Relaxed structures: Fm-3m Ag(110) on I4/m Nb5Se4(110)

6 cells of Ag(110) on 3 of Nb5Se4(110), with [1-10] along [1-13]; the film is strained by +3.3% and −1.0% in the plane and −0.7% along its normal. The learned potential PET-MAD placed the film on the substrate, for up to three pairs of terminations. DFT then relaxed up to 6 Å on each side of the interface, with the rest of the substrate held and the rest of the film rigid, and the same atoms of each slab alone.

The interface (Ag48Nb30Se24), relaxed in r2SCAN+rVV10:
102
Lattice="5.1664 7.0034 0 -5.1664 7.0034 0 0 0 38.4" pbc="T T F"
Se -3.445 5.51 7.34
Se 0 5.51 7.34
Se 3.444 5.51 7.34
Nb 0 0.494 7.77
Nb -1.722 7.498 7.77
Nb 1.723 7.498 7.77
Se -1.721 2.446 8.036
Se 1.724 2.446 8.036
Se 0.002 9.45 8.036
Nb -1.721 4.702 9.284
Nb 1.723 4.702 9.284
Nb 0.001 11.705 9.284
Nb -3.443 6.944 9.754
Nb 0.001 6.944 9.754
Nb 3.445 6.944 9.754
Nb 0 2.243 10.135
Nb -1.722 9.246 10.135
Nb 1.722 9.246 10.135
Se 0 4.592 11.329
Se -1.722 11.595 11.329
Se 1.722 11.595 11.329
Nb -1.722 6.522 11.952
Nb 1.722 6.522 11.952
Nb 0 13.525 11.952
Se -3.444 8.57 12.08
Se 0 8.57 12.08
Se 3.444 8.57 12.08
Se -1.722 5.437 14.321
Se 1.722 5.437 14.321
Se 0 12.44 14.321
Nb -3.444 7.485 14.449
Nb 0 7.485 14.449
Nb 3.444 7.485 14.449
Se 0.008 2.395 15.134
Se -1.724 9.412 15.133
Se 1.715 9.402 15.131
Nb -3.452 4.779 16.241
Nb 0.001 4.773 16.245
Nb 3.446 4.79 16.273
Nb 0.005 0.013 16.711
Nb -1.733 7.031 16.656
Nb 1.721 7.031 16.676
Nb -3.439 9.258 17.188
Nb -0.015 9.275 17.18
Nb 3.451 9.259 17.156
Se -1.716 4.574 18.335
Se 1.711 4.607 18.363
Se 0.005 11.637 18.365
Nb -3.332 6.56 18.796
Nb -0.04 6.572 18.759
Nb 3.365 6.595 18.815
Se -0.004 1.547 19.077
Se 1.704 8.613 19.111
Se -1.711 8.598 19.153
Ag -0.943 5.14 21.239
Ag -0.934 12.129 21.248
Ag -2.646 9.844 21.333
Ag -4.41 7.427 21.396
Ag 0.795 7.411 21.419
Ag 2.51 9.851 21.368
Ag -0.08 2.82 22.644
Ag -3.517 5.139 22.628
Ag 1.657 5.116 22.622
Ag -1.808 7.457 22.608
Ag 3.368 7.454 22.641
Ag -0.078 9.805 22.673
Ag -0.933 5.143 24.1
Ag -2.668 9.799 24.114
Ag 2.509 9.802 24.127
Ag -0.936 12.141 24.099
Ag -4.37 7.475 24.151
Ag 0.779 7.471 24.164
Ag -0.078 2.809 25.54
Ag -3.517 5.131 25.532
Ag 1.653 5.13 25.53
Ag -1.799 7.475 25.531
Ag 3.371 7.472 25.533
Ag -0.081 9.816 25.545
Ag -0.935 5.14 26.988
Ag -4.38 7.474 26.988
Ag 0.787 7.474 26.988
Ag -2.658 9.809 26.988
Ag 2.509 9.809 26.988
Ag -0.935 12.143 26.988
Ag -0.069 2.81 28.393
Ag -3.513 5.145 28.393
Ag 1.653 5.145 28.393
Ag -1.791 7.479 28.393
Ag 3.375 7.479 28.393
Ag -0.069 9.813 28.393
Ag -0.933 5.143 29.89
Ag -4.377 7.477 29.89
Ag 0.789 7.477 29.89
Ag -2.655 9.812 29.89
Ag 2.511 9.812 29.89
Ag -0.933 12.146 29.89
Ag -0.073 2.809 31.181
Ag -3.517 5.143 31.181
Ag 1.649 5.143 31.181
Ag -1.795 7.478 31.181
Ag 3.371 7.478 31.181
Ag -0.073 9.812 31.181

The strained slab of Fm-3m Ag(110) alone (Ag48), relaxed in r2SCAN+rVV10:
48
Lattice="5.1664 7.0034 0 -5.1664 7.0034 0 0 0 23.04" pbc="T T F"
Ag -0.949 5.159 6.606
Ag -4.394 7.493 6.607
Ag 0.772 7.492 6.607
Ag -2.673 9.828 6.607
Ag 2.493 9.827 6.606
Ag -0.949 12.161 6.607
Ag -0.092 2.821 7.898
Ag -3.533 5.157 7.898
Ag 1.633 5.156 7.9
Ag -1.813 7.491 7.898
Ag 3.353 7.49 7.897
Ag -0.09 9.825 7.898
Ag -0.954 5.155 9.401
Ag -4.402 7.488 9.401
Ag 0.767 7.489 9.401
Ag -2.679 9.821 9.401
Ag 2.492 9.823 9.4
Ag -0.956 12.156 9.4
Ag -0.095 2.819 10.799
Ag -3.54 5.153 10.799
Ag 1.628 5.154 10.8
Ag -1.819 7.487 10.799
Ag 3.349 7.488 10.799
Ag -0.096 9.822 10.8
Ag -0.956 5.152 12.24
Ag -4.4 7.487 12.24
Ag 0.766 7.487 12.24
Ag -2.678 9.821 12.24
Ag 2.488 9.821 12.24
Ag -0.956 12.156 12.24
Ag -0.09 2.823 13.645
Ag -3.534 5.157 13.645
Ag 1.632 5.157 13.645
Ag -1.812 7.492 13.645
Ag 3.355 7.492 13.645
Ag -0.09 9.826 13.645
Ag -0.954 5.155 15.142
Ag -4.398 7.49 15.142
Ag 0.769 7.49 15.142
Ag -2.676 9.824 15.142
Ag 2.491 9.824 15.142
Ag -0.954 12.159 15.142
Ag -0.094 2.821 16.434
Ag -3.538 5.156 16.434
Ag 1.628 5.156 16.434
Ag -1.816 7.49 16.434
Ag 3.351 7.49 16.434
Ag -0.094 9.825 16.434
